Relaxed structures from a DFT study of one He atom in amorphous SiO2 of ordinary density, built by bond switching

They can include metastable forms, forms that only their symmetry keeps from distorting, and reference structures, such as a clean host or a free molecule. Many lattices were held, and may come from another functional. Learned potentials proposed many of the starting structures, and made any amorphous part.

A cell of the film with one added He (1 He, 72 O and 36 Si atoms), relaxed in r2SCAN+rVV10:
109
Lattice="11.4902 0.0023 0.0494 0.0017 11.7105 0.0344 0.0495 0.0341 11.5699" pbc="T T T"
O 4.952 4.173 0.238
O 2.562 5.831 0.206
Si 6.044 7.625 0.232
O 0.743 7.673 0.251
Si 1.247 2.072 0.353
Si 4.318 2.678 0.386
O 2.73 2.684 0.63
O 1.283 0.517 0.826
O 5.081 6.686 1.123
O 0.191 2.997 1.174
Si 8.129 4.204 1.151
Si 1.548 6.61 1.209
O 7.072 8.401 1.168
Si 6.791 1.521 1.45
Si 5.327 5.144 1.494
O 5.225 2.006 1.588
O 7.915 2.67 1.571
O 9.609 4.686 1.559
O 6.915 5.029 1.857
O 0.583 5.516 1.917
Si 11.078 4.244 2.085
O 9.269 9.262 2.06
O 2.401 7.458 2.318
Si 1.234 11.524 2.311
Si 7.815 8.721 2.537
O 2.155 10.182 2.471
O 11.181 11.064 2.599
O 7.132 0.54 2.66
O 4.342 4.695 2.667
O 0.177 8.481 2.812
Si 10.542 9.617 2.963
Si 1.753 8.722 3.103
O 1.705 0.967 3.296
O 7.062 9.823 3.435
O 7.883 7.422 3.497
O 10.873 3.802 3.638
Si 7.152 11.324 4.007
O 3.389 2.8 4.234
Si 4.183 4.201 4.183
O 10.088 9.62 4.504
Si 2.438 1.561 4.6
O 8.347 3.762 4.561
O 1.98 8.752 4.698
O 5.67 4.025 4.784
Si 9.921 3.611 4.94
O 3.308 5.353 4.886
O 5.836 11.584 4.896
O 8.487 11.582 4.909
O 9.822 6.882 5.091
Si 8.22 7.16 5.053
O 3.287 0.374 5.268
Si 7.104 4.32 5.455
Si 9.809 10.828 5.519
O 1.295 2.05 5.633
O 10.124 2.186 5.639
O 7.347 5.913 5.606
O 0.88 6.233 5.666
O 4.173 9.619 5.68
O 11.18 11.66 5.723
Si 4.539 11.202 5.763
O 7.833 8.402 6.017
O 10.36 4.616 6.133
Si 2.406 5.893 6.102
Si 10.817 6.159 6.139
Si 2.815 8.822 6.087
Si 11.403 1.446 6.266
O 3.073 7.297 6.591
O 7.117 3.583 6.897
O 9.56 10.168 6.965
O 2.394 4.721 7.21
Si 8.268 9.272 7.313
O 2.038 9.603 7.292
O 4.808 11.493 7.333
O 10.582 6.815 7.596
O 7.143 10.36 7.642
O 4.626 3.355 7.701
O 11.445 1.527 7.887
Si 6.171 3.375 8.189
Si 3.13 3.683 8.213
O 2.406 2.254 8.311
Si 5.702 10.556 8.3
O 5.105 9.055 8.478
O 8.605 8.328 8.566
Si 9.529 7.023 8.807
Si 1.178 1.394 8.907
O 8.572 5.744 8.939
Si 1.746 9.945 8.863
O 6.638 2.02 8.964
O 1.54 11.53 9.047
O 6.265 4.64 9.186
O 0.494 9.087 9.45
O 3.082 4.444 9.646
O 1.387 6.556 9.561
O 3.948 6.953 9.683
O 5.786 11.32 9.71
Si 4.276 8.537 9.766
O 2.963 9.467 9.827
Si 7.417 5.393 10.011
Si 6.042 1.114 10.178
Si 2.774 5.938 10.162
O 10.358 7.194 10.178
Si 0.402 7.669 10.247
O 0.849 2.036 10.362
He 9.715 11.184 10.503
O 4.65 1.844 10.614
O 6.873 6.746 10.709
O 8.033 4.398 11.12
O 5.17 8.766 11.086
O 6.976 0.977 11.501

A cell of the film with one added He (1 He, 72 O and 36 Si atoms), relaxed in r2SCAN+rVV10:
109
Lattice="11.4902 0.0023 0.0494 0.0017 11.7105 0.0344 0.0495 0.0341 11.5699" pbc="T T T"
O 4.953 4.183 0.233
O 2.562 5.843 0.202
Si 6.042 7.635 0.229
O 0.744 7.686 0.246
Si 1.248 2.084 0.348
Si 4.319 2.688 0.381
O 2.731 2.695 0.625
O 1.285 0.528 0.821
Si 8.128 4.213 1.148
O 5.081 6.694 1.121
O 0.192 3.008 1.168
Si 1.547 6.622 1.204
O 7.068 8.413 1.166
Si 6.792 1.529 1.444
Si 5.326 5.153 1.49
O 5.226 2.014 1.581
O 7.915 2.678 1.569
O 9.608 4.695 1.555
O 6.914 5.037 1.855
O 0.581 5.528 1.911
Si 11.077 4.255 2.08
O 9.266 9.276 2.053
O 2.398 7.469 2.314
Si 1.233 11.536 2.305
Si 7.813 8.732 2.534
O 2.153 10.194 2.467
O 11.179 11.077 2.589
O 7.131 0.544 2.652
O 4.34 4.701 2.662
O 0.174 8.494 2.808
Si 10.54 9.631 2.956
Si 1.75 8.733 3.099
O 1.703 0.979 3.291
O 7.061 9.831 3.436
O 7.887 7.432 3.491
O 10.873 3.813 3.633
Si 7.149 11.334 4.003
O 3.394 2.805 4.233
Si 4.182 4.208 4.178
O 10.085 9.634 4.496
Si 2.437 1.569 4.596
O 8.347 3.772 4.555
O 1.978 8.762 4.694
O 5.67 4.039 4.78
Si 9.92 3.622 4.935
O 3.302 5.358 4.88
O 5.831 11.597 4.889
O 8.483 11.595 4.907
Si 8.221 7.172 5.048
O 9.824 6.898 5.088
O 3.281 0.378 5.265
Si 7.105 4.331 5.45
Si 9.806 10.84 5.514
O 1.295 2.061 5.628
O 10.124 2.199 5.635
O 7.35 5.924 5.601
O 0.88 6.244 5.663
O 4.174 9.626 5.673
O 11.178 11.671 5.718
Si 4.537 11.211 5.757
O 7.832 8.413 6.011
O 10.358 4.629 6.127
Si 2.406 5.901 6.097
Si 10.817 6.171 6.136
Si 2.815 8.831 6.082
Si 11.403 1.457 6.262
O 3.075 7.306 6.583
O 7.117 3.594 6.892
O 9.56 10.176 6.959
O 2.394 4.732 7.207
Si 8.267 9.282 7.308
O 2.04 9.611 7.288
O 4.807 11.501 7.328
O 10.582 6.825 7.593
O 7.143 10.371 7.636
O 4.626 3.366 7.697
O 11.445 1.537 7.882
Si 6.171 3.386 8.184
Si 3.13 3.693 8.209
O 2.407 2.264 8.306
Si 5.703 10.566 8.295
O 5.106 9.064 8.473
O 8.603 8.337 8.561
Si 9.529 7.034 8.804
Si 1.179 1.404 8.902
O 8.574 5.754 8.939
Si 1.747 9.955 8.857
O 6.639 2.031 8.958
O 1.541 11.54 9.04
O 6.265 4.652 9.181
O 0.495 9.098 9.445
O 3.081 4.453 9.643
O 1.385 6.566 9.558
O 3.946 6.962 9.676
O 5.786 11.33 9.705
Si 4.276 8.546 9.76
O 2.964 9.477 9.822
Si 7.417 5.402 10.009
He 9.418 11.154 10.126
Si 6.043 1.124 10.172
Si 2.773 5.948 10.157
O 10.357 7.208 10.175
Si 0.402 7.68 10.242
O 0.85 2.046 10.356
O 4.65 1.853 10.608
O 6.874 6.755 10.708
O 8.03 4.405 11.117
O 5.169 8.774 11.082
O 6.979 0.988 11.494

A cell of the film with one added He (1 He, 72 O and 36 Si atoms), relaxed in r2SCAN+rVV10:
109
Lattice="11.4902 0.0023 0.0494 0.0017 11.7105 0.0344 0.0495 0.0341 11.5699" pbc="T T T"
O 4.929 4.171 0.226
O 2.544 5.827 0.2
Si 6.031 7.612 0.223
O 0.722 7.665 0.247
Si 1.23 2.061 0.347
Si 4.302 2.674 0.376
O 2.714 2.672 0.624
O 1.265 0.505 0.819
He 4.308 11.067 0.859
Si 8.113 4.189 1.143
O 5.067 6.678 1.118
O 0.175 2.986 1.168
Si 1.528 6.603 1.204
O 7.056 8.392 1.159
Si 6.775 1.511 1.439
Si 5.308 5.135 1.485
O 5.214 2.009 1.577
O 7.904 2.654 1.564
O 9.591 4.675 1.552
O 6.896 5.013 1.847
O 0.565 5.506 1.91
Si 11.06 4.233 2.078
O 9.248 9.258 2.053
O 2.379 7.45 2.315
Si 1.211 11.516 2.306
Si 7.796 8.712 2.53
O 2.13 10.173 2.472
O 7.109 0.523 2.645
O 11.159 11.057 2.594
O 4.322 4.685 2.658
O 0.154 8.472 2.81
Si 10.52 9.61 2.958
Si 1.729 8.712 3.102
O 1.682 0.963 3.286
O 7.042 9.81 3.432
O 7.868 7.411 3.487
O 10.856 3.793 3.632
Si 7.13 11.313 3.996
O 3.374 2.787 4.227
Si 4.165 4.19 4.174
O 10.065 9.612 4.497
Si 2.418 1.551 4.591
O 8.33 3.751 4.552
O 1.957 8.742 4.697
O 5.653 4.016 4.773
Si 9.903 3.601 4.933
O 3.287 5.339 4.878
O 5.813 11.577 4.883
O 8.465 11.575 4.9
Si 8.202 7.151 5.044
O 9.804 6.875 5.085
O 3.263 0.358 5.255
Si 7.086 4.31 5.445
Si 9.786 10.821 5.513
O 1.277 2.04 5.627
O 10.107 2.178 5.634
O 7.329 5.903 5.597
O 0.862 6.223 5.658
O 4.155 9.607 5.67
O 11.159 11.65 5.717
Si 4.519 11.192 5.751
O 7.812 8.393 6.007
O 10.341 4.608 6.125
Si 2.388 5.882 6.094
Si 10.799 6.15 6.132
Si 2.798 8.812 6.083
Si 11.385 1.436 6.261
O 3.056 7.286 6.583
O 7.098 3.573 6.886
O 9.536 10.16 6.958
O 2.373 4.712 7.204
Si 8.245 9.262 7.304
O 2.026 9.59 7.292
O 4.788 11.486 7.321
O 10.566 6.806 7.59
O 7.12 10.348 7.635
O 4.607 3.349 7.693
O 11.429 1.515 7.881
Si 6.152 3.366 8.178
Si 3.11 3.675 8.206
O 2.39 2.245 8.304
Si 5.678 10.548 8.29
O 5.077 9.048 8.465
O 8.583 8.314 8.555
Si 9.511 7.013 8.799
Si 1.163 1.384 8.901
O 8.56 5.73 8.934
Si 1.731 9.935 8.861
O 6.619 2.009 8.951
O 1.528 11.521 9.042
O 6.25 4.629 9.178
O 0.477 9.08 9.447
O 3.059 4.434 9.64
O 1.366 6.548 9.557
O 3.928 6.941 9.672
O 5.758 11.312 9.7
Si 4.258 8.525 9.756
O 2.945 9.455 9.83
Si 7.404 5.377 10.004
Si 6.022 1.106 10.167
Si 2.754 5.929 10.156
O 10.338 7.19 10.172
Si 0.382 7.662 10.242
O 0.833 2.026 10.355
O 4.632 1.841 10.603
O 6.862 6.729 10.707
O 8.016 4.379 11.111
O 5.161 8.75 11.07
O 6.957 0.967 11.489

A cell of the film with one added He (1 He, 72 O and 36 Si atoms), relaxed in r2SCAN+rVV10:
109
Lattice="11.4902 0.0023 0.0494 0.0017 11.7105 0.0344 0.0495 0.0341 11.5699" pbc="T T T"
O 4.984 4.154 0.243
O 2.597 5.822 0.216
Si 6.084 7.609 0.236
O 0.782 7.667 0.266
Si 1.278 2.058 0.362
Si 4.347 2.661 0.396
O 2.76 2.671 0.644
O 1.317 0.5 0.829
O 5.115 6.67 1.121
O 0.221 2.979 1.185
Si 8.16 4.186 1.159
Si 1.583 6.598 1.222
O 7.106 8.383 1.18
Si 6.822 1.504 1.453
Si 5.358 5.129 1.496
O 5.256 1.988 1.596
O 7.945 2.653 1.581
O 9.639 4.668 1.57
O 6.946 5.013 1.862
O 0.614 5.501 1.92
Si 11.11 4.229 2.094
O 9.303 9.24 2.068
O 2.436 7.439 2.336
Si 1.267 11.507 2.313
Si 7.849 8.702 2.549
O 2.187 10.164 2.476
O 11.214 11.045 2.597
O 7.164 0.514 2.656
O 4.373 4.682 2.671
O 0.211 8.462 2.826
Si 10.577 9.599 2.969
Si 1.787 8.706 3.116
O 1.736 0.951 3.299
O 7.098 9.804 3.448
O 7.916 7.402 3.509
O 10.909 3.794 3.65
Si 7.186 11.308 4.01
O 3.428 2.78 4.236
Si 4.216 4.184 4.186
O 10.121 9.608 4.508
Si 2.471 1.544 4.601
O 8.384 3.756 4.57
O 2.014 8.747 4.71
O 5.704 4.014 4.786
O 3.335 5.33 4.891
O 5.869 11.574 4.897
O 8.521 11.57 4.912
Si 9.957 3.603 4.952
O 9.852 6.872 5.107
Si 8.249 7.147 5.066
O 3.317 0.354 5.269
Si 7.136 4.308 5.461
Si 9.842 10.817 5.524
O 1.331 2.036 5.636
O 10.16 2.178 5.649
O 7.376 5.901 5.622
O 0.913 6.228 5.669
O 4.213 9.604 5.686
O 11.214 11.649 5.726
Si 4.574 11.189 5.764
O 7.863 8.393 6.025
O 10.398 4.607 6.146
Si 2.438 5.882 6.105
Si 2.854 8.811 6.096
Si 10.853 6.151 6.151
Si 11.439 1.433 6.272
O 3.112 7.283 6.591
O 7.147 3.565 6.9
O 9.595 10.155 6.969
O 2.419 4.716 7.219
Si 8.302 9.262 7.32
O 2.081 9.587 7.306
O 4.843 11.483 7.335
O 10.625 6.809 7.608
O 7.18 10.353 7.649
O 4.657 3.359 7.707
O 11.483 1.511 7.893
Si 6.202 3.368 8.194
Si 3.159 3.681 8.22
O 2.441 2.25 8.317
Si 5.737 10.546 8.302
O 5.141 9.043 8.479
O 8.639 8.315 8.572
Si 9.57 7.017 8.818
Si 1.216 1.385 8.914
Si 1.791 9.938 8.875
O 6.659 2.011 8.97
O 8.623 5.73 8.954
O 1.589 11.524 9.053
O 6.308 4.635 9.188
O 0.538 9.088 9.469
O 1.423 6.555 9.574
O 3.111 4.438 9.655
O 3.985 6.943 9.691
O 5.811 11.309 9.713
Si 4.318 8.526 9.771
O 3.009 9.461 9.839
Si 7.462 5.378 10.019
Si 6.065 1.103 10.182
Si 2.808 5.932 10.172
O 10.396 7.199 10.19
Si 0.441 7.668 10.262
O 0.883 2.025 10.369
O 4.671 1.827 10.622
O 6.919 6.732 10.718
He 10.092 11.376 10.899
O 8.067 4.377 11.127
O 5.218 8.754 11.087
O 7.004 0.967 11.501

A cell of the film with one added He (1 He, 72 O and 36 Si atoms), relaxed in r2SCAN+rVV10:
109
Lattice="11.6134 0.1651 0.2211 0.1657 11.8812 -0.0289 0.2211 -0.0281 11.6669" pbc="T T T"
Si 5.827 10.807 0.425
O 10.492 6.235 0.673
Si 1.111 9.7 0.947
Si 11.565 2.876 1.028
Si 9.506 5.055 1.125
O 11.665 8.644 1.053
O 7.247 11.13 1.116
O 4.489 2.229 1.186
O 11.205 1.323 1.255
O 6.419 4.355 1.519
O 2.501 9.105 1.456
O 1.342 3.065 1.556
O 4.81 10.327 1.571
O 10.408 3.822 1.659
O 0.618 10.773 2.045
O 9.694 11.345 1.977
O 8.551 5.652 2.3
Si 8.158 11.657 2.325
Si 10.921 0.186 2.359
Si 3.772 9.395 2.385
O 7.827 1.381 2.547
O 4.345 7.905 2.675
Si 4.25 2.101 2.767
Si 7.159 4.987 2.819
O 3.375 0.763 3.028
Si 1.772 3.555 3.042
O 3.362 3.36 3.248
O 1.51 5.136 3.171
O 6.152 6.031 3.502
O 6.588 8.605 3.546
O 5.587 2.03 3.668
O 11.508 7.334 3.726
Si 5.474 7.471 3.745
O 7.766 10.906 3.717
O 10.904 0.845 3.831
Si 7.192 2.191 3.805
O 7.54 3.767 3.81
O 9.148 8.655 3.837
O 3.391 10.178 3.777
O 0.952 2.683 4.146
Si 1.036 6.247 4.226
Si 7.77 9.39 4.277
Si 3.218 11.717 4.288
Si 10.178 7.693 4.586
Si 0.362 1.263 4.679
O 2.232 7.193 4.751
O 1.556 0.174 4.851
O 7.851 1.536 5.119
O 9.524 6.265 5.088
O 4.823 7.519 5.221
O 4.084 0.244 5.49
O 0.359 5.458 5.483
Si 3.375 7.298 5.897
O 10.685 8.467 5.925
O 7.499 9.296 5.869
Si 10.433 5.507 6.23
O 11.185 1.645 6.291
O 10.025 3.999 6.513
He 7.019 4.685 6.569
O 3.381 5.854 6.642
Si 7.683 1.15 6.676
Si 4.84 0.371 6.908
O 3.11 8.542 6.923
O 6.102 1.414 6.969
O 8.128 11.481 7.037
Si 10.268 2.581 7.249
Si 7.126 10.206 7.157
O 5.602 10.771 7.155
Si 10.846 7.954 7.448
O 8.784 1.983 7.512
O 10.319 6.418 7.572
O 0.782 7.816 7.646
O 4.091 3.577 7.87
O 3.826 0.918 8.039
Si 3.843 5.165 8.018
Si 2.043 8.684 8.145
O 9.973 8.943 8.36
O 5.196 5.917 8.521
O 7.246 9.369 8.512
O 1.56 10.184 8.545
O 11.03 2.756 8.658
Si 3.59 2.334 8.794
O 2.012 2.562 8.966
O 2.713 5.424 9.17
Si 0.558 2.147 9.489
O 2.669 8.05 9.491
O 0.575 0.552 9.688
Si 0.811 10.852 9.838
Si 7.227 8.857 10.034
Si 10.156 9.099 9.956
Si 5.649 6.198 10.055
O 6.79 7.317 10.075
O 4.354 2.343 10.223
O 10.892 10.502 10.232
Si 2.803 6.63 10.261
O 11.099 7.858 10.398
O 6.305 4.865 10.637
O 8.712 9.036 10.659
O 0.278 2.914 10.884
O 4.301 6.583 10.905
O 6.192 9.646 10.967
O 1.58 10.419 11.194
O 5.378 0.205 11.321
O 6.805 2.466 11.318
O 1.588 6.483 11.314
Si 5.311 1.808 11.411
O 8.74 4.423 11.627
Si 7.163 4.01 11.679
Si 11.735 7.306 11.781

A cell of the film with one added He (1 He, 72 O and 36 Si atoms), relaxed in r2SCAN+rVV10:
109
Lattice="11.6134 0.1651 0.2211 0.1657 11.8812 -0.0289 0.2211 -0.0281 11.6669" pbc="T T T"
Si 5.825 10.809 0.424
O 10.495 6.232 0.678
Si 1.112 9.699 0.945
Si 11.565 2.874 1.027
O 11.667 8.643 1.047
Si 9.507 5.053 1.128
O 7.245 11.134 1.117
O 4.483 2.23 1.185
O 11.207 1.321 1.254
O 6.42 4.354 1.524
O 2.501 9.103 1.457
O 1.342 3.064 1.556
O 4.808 10.329 1.57
O 10.409 3.819 1.661
O 0.617 10.77 2.043
O 9.692 11.346 1.974
O 8.552 5.649 2.304
Si 8.157 11.66 2.323
Si 10.921 0.184 2.357
Si 3.772 9.396 2.385
O 7.828 1.384 2.547
O 4.347 7.907 2.675
Si 4.248 2.1 2.767
Si 7.159 4.988 2.823
O 3.372 0.763 3.028
Si 1.77 3.555 3.042
O 1.508 5.136 3.169
O 3.361 3.36 3.251
O 6.154 6.035 3.504
O 6.59 8.609 3.546
O 5.586 2.029 3.666
O 11.51 7.336 3.725
Si 5.476 7.475 3.746
O 7.767 10.909 3.716
O 10.904 0.844 3.83
Si 7.19 2.191 3.806
O 7.535 3.768 3.818
O 9.149 8.657 3.836
O 3.39 10.179 3.777
O 0.95 2.683 4.146
Si 1.036 6.248 4.224
Si 7.772 9.393 4.276
Si 3.216 11.717 4.289
Si 10.18 7.695 4.585
Si 0.359 1.263 4.678
O 2.234 7.193 4.749
O 1.554 0.174 4.852
O 7.849 1.534 5.118
O 9.526 6.267 5.086
O 4.825 7.522 5.221
O 4.082 0.245 5.491
O 0.36 5.459 5.482
Si 3.377 7.298 5.895
O 10.686 8.469 5.924
O 7.501 9.299 5.869
Si 10.433 5.509 6.228
O 11.182 1.646 6.29
O 10.024 4.001 6.512
O 3.385 5.855 6.641
Si 7.681 1.151 6.676
Si 4.839 0.37 6.908
O 3.111 8.542 6.922
O 6.099 1.414 6.969
O 8.128 11.484 7.039
Si 10.266 2.583 7.248
Si 7.127 10.208 7.157
O 5.602 10.771 7.153
Si 10.847 7.955 7.447
O 8.781 1.988 7.509
O 10.321 6.419 7.572
O 0.783 7.819 7.645
O 4.088 3.574 7.867
O 3.824 0.915 8.039
Si 3.846 5.163 8.015
Si 2.045 8.685 8.143
O 9.973 8.942 8.36
O 5.203 5.908 8.518
O 7.248 9.372 8.512
O 1.565 10.186 8.543
O 11.027 2.754 8.658
Si 3.587 2.332 8.793
O 2.009 2.56 8.963
O 2.716 5.424 9.167
Si 0.555 2.145 9.488
O 2.669 8.05 9.49
O 0.572 0.55 9.689
Si 0.815 10.85 9.838
Si 7.228 8.859 10.033
Si 10.157 9.094 9.957
Si 5.651 6.197 10.052
O 6.79 7.319 10.072
O 4.35 2.344 10.222
O 10.902 10.491 10.236
He 8.753 0.643 10.272
Si 2.804 6.629 10.258
O 11.095 7.847 10.397
O 6.307 4.868 10.641
O 8.713 9.036 10.659
O 0.276 2.913 10.883
O 4.303 6.584 10.9
O 6.193 9.648 10.967
O 1.587 10.42 11.194
O 5.376 0.207 11.32
O 6.799 2.469 11.321
O 1.589 6.48 11.311
Si 5.306 1.81 11.411
O 8.74 4.422 11.632
Si 7.162 4.011 11.683
Si 11.736 7.301 11.78

A cell of the film with one added He (1 He, 72 O and 36 Si atoms), relaxed in r2SCAN+rVV10:
109
Lattice="11.6134 0.1651 0.2211 0.1657 11.8812 -0.0289 0.2211 -0.0281 11.6669" pbc="T T T"
Si 5.826 10.809 0.42
O 10.481 6.241 0.676
Si 1.111 9.7 0.946
Si 11.568 2.88 1.027
Si 9.502 5.056 1.128
O 11.662 8.646 1.054
O 7.248 11.137 1.107
O 4.481 2.238 1.182
O 11.211 1.327 1.257
O 6.423 4.339 1.537
O 2.501 9.104 1.453
O 1.345 3.072 1.555
O 4.816 10.318 1.567
O 10.41 3.825 1.657
O 0.62 10.774 2.044
O 9.696 11.349 1.969
O 8.55 5.646 2.309
Si 8.159 11.659 2.317
Si 10.923 0.187 2.357
Si 3.774 9.39 2.382
O 7.831 1.383 2.546
O 4.344 7.9 2.675
Si 4.251 2.101 2.764
Si 7.16 4.98 2.833
O 3.38 0.759 3.022
Si 1.774 3.557 3.043
O 1.517 5.139 3.172
O 3.363 3.357 3.254
O 6.151 6.026 3.51
O 6.591 8.6 3.538
O 5.59 2.028 3.662
O 11.512 7.334 3.725
Si 5.475 7.469 3.745
O 7.767 10.902 3.705
O 10.905 0.843 3.831
Si 7.194 2.186 3.808
O 7.541 3.763 3.83
O 9.149 8.651 3.833
O 3.395 10.176 3.773
O 0.95 2.683 4.143
Si 1.041 6.249 4.226
Si 7.771 9.388 4.268
Si 3.223 11.715 4.283
Si 10.181 7.691 4.584
Si 0.365 1.261 4.676
O 1.561 0.174 4.846
O 2.235 7.197 4.753
O 7.85 1.52 5.117
O 9.53 6.262 5.086
O 4.826 7.526 5.221
O 4.09 0.242 5.485
O 0.366 5.459 5.482
Si 3.379 7.304 5.898
O 10.684 8.467 5.922
O 7.495 9.298 5.86
Si 10.439 5.505 6.227
O 11.193 1.64 6.292
O 10.035 3.995 6.506
O 3.386 5.862 6.646
Si 7.686 1.142 6.677
Si 4.842 0.369 6.905
O 3.112 8.547 6.925
O 6.105 1.411 6.97
O 8.128 11.474 7.044
Si 10.273 2.578 7.245
Si 7.124 10.199 7.153
O 5.601 10.769 7.156
Si 10.847 7.953 7.445
O 8.79 1.977 7.505
O 10.324 6.416 7.57
O 0.782 7.82 7.643
O 4.09 3.58 7.868
O 3.825 0.92 8.032
Si 3.843 5.169 8.022
He 7.81 4.791 8.121
Si 2.042 8.688 8.144
O 9.972 8.942 8.356
O 5.196 5.916 8.533
O 7.241 9.348 8.501
O 1.559 10.188 8.543
O 11.029 2.755 8.658
Si 3.589 2.335 8.789
O 2.011 2.563 8.96
O 2.71 5.426 9.171
Si 0.558 2.148 9.488
O 2.663 8.052 9.492
O 0.576 0.554 9.692
Si 0.81 10.853 9.837
Si 7.223 8.855 10.029
Si 10.153 9.102 9.952
Si 5.641 6.199 10.069
O 6.787 7.315 10.091
O 4.352 2.344 10.218
O 10.891 10.505 10.227
Si 2.795 6.632 10.262
O 11.094 7.861 10.398
O 6.287 4.868 10.665
O 8.709 9.041 10.653
O 0.28 2.918 10.883
O 4.291 6.59 10.911
O 6.191 9.656 10.954
O 1.578 10.418 11.193
O 5.367 0.208 11.325
O 6.801 2.466 11.319
O 1.579 6.482 11.313
Si 5.305 1.811 11.409
O 8.733 4.426 11.633
Si 7.158 4.008 11.691
Si 11.728 7.308 11.781

A cell of the film with one added He (1 He, 72 O and 36 Si atoms), relaxed in r2SCAN+rVV10:
109
Lattice="11.6134 0.1651 0.2211 0.1657 11.8812 -0.0289 0.2211 -0.0281 11.6669" pbc="T T T"
Si 5.837 10.805 0.425
O 10.499 6.235 0.682
Si 1.111 9.707 0.943
Si 11.565 2.877 1.023
Si 9.509 5.055 1.127
O 11.672 8.645 1.051
O 7.255 11.131 1.121
O 4.506 2.212 1.175
O 11.216 1.325 1.261
O 2.508 9.12 1.44
O 1.349 3.079 1.534
O 6.425 4.347 1.516
O 4.814 10.343 1.573
O 10.408 3.82 1.661
O 0.621 10.772 2.049
O 9.698 11.35 1.984
O 8.551 5.651 2.3
Si 8.161 11.66 2.331
Si 10.927 0.188 2.364
Si 3.774 9.406 2.378
O 7.831 1.384 2.552
O 4.343 7.914 2.667
Si 4.258 2.1 2.756
Si 7.157 4.988 2.816
O 3.373 0.77 3.025
Si 1.784 3.565 3.019
O 3.375 3.37 3.22
O 1.522 5.146 3.155
O 6.148 6.037 3.488
O 6.583 8.612 3.548
O 5.588 2.03 3.666
O 11.502 7.33 3.718
Si 5.469 7.475 3.738
O 7.768 10.909 3.723
O 10.911 0.848 3.836
Si 7.192 2.194 3.808
O 7.533 3.773 3.816
O 9.144 8.657 3.838
O 3.389 10.184 3.772
O 0.968 2.688 4.122
Si 1.032 6.244 4.215
Si 7.767 9.391 4.28
Si 3.222 11.723 4.285
Si 10.175 7.691 4.582
Si 0.375 1.277 4.671
O 2.22 7.194 4.753
O 1.563 0.184 4.854
O 7.851 1.54 5.122
O 9.517 6.265 5.082
O 4.815 7.514 5.212
O 4.096 0.246 5.483
O 0.352 5.439 5.461
Si 3.369 7.294 5.893
O 10.686 8.457 5.923
O 7.495 9.29 5.873
Si 10.427 5.5 6.216
O 11.206 1.679 6.282
O 9.998 3.999 6.5
O 3.376 5.851 6.637
Si 7.686 1.146 6.678
Si 4.843 0.369 6.905
O 3.111 8.537 6.922
O 6.106 1.411 6.976
He 11.025 11.02 6.997
O 8.127 11.475 7.032
Si 10.27 2.59 7.242
Si 7.123 10.203 7.159
O 5.6 10.768 7.153
Si 10.846 7.94 7.446
O 8.798 1.967 7.511
O 10.335 6.4 7.565
O 0.779 7.827 7.648
O 4.08 3.57 7.862
O 3.821 0.913 8.031
Si 3.84 5.159 8.011
Si 2.046 8.685 8.145
O 9.951 8.906 8.361
O 5.199 5.901 8.511
O 7.244 9.378 8.521
O 1.575 10.188 8.546
O 11.034 2.777 8.647
Si 3.59 2.327 8.792
O 2.014 2.552 8.98
O 2.712 5.422 9.165
Si 0.55 2.149 9.483
O 2.669 8.047 9.491
O 0.549 0.551 9.67
Si 0.803 10.853 9.827
Si 5.652 6.188 10.045
Si 7.229 8.849 10.037
Si 10.153 9.081 9.952
O 6.791 7.309 10.06
O 4.369 2.335 10.213
O 10.889 10.488 10.206
Si 2.805 6.626 10.258
O 11.105 7.848 10.4
O 6.309 4.859 10.634
O 8.714 9.022 10.665
O 0.262 2.911 10.879
O 4.306 6.577 10.895
O 6.198 9.627 10.984
O 1.564 10.434 11.192
O 5.401 0.196 11.303
O 6.82 2.462 11.31
O 1.594 6.478 11.316
Si 5.328 1.799 11.398
O 8.746 4.428 11.625
Si 7.171 4.007 11.675
Si 11.742 7.302 11.784
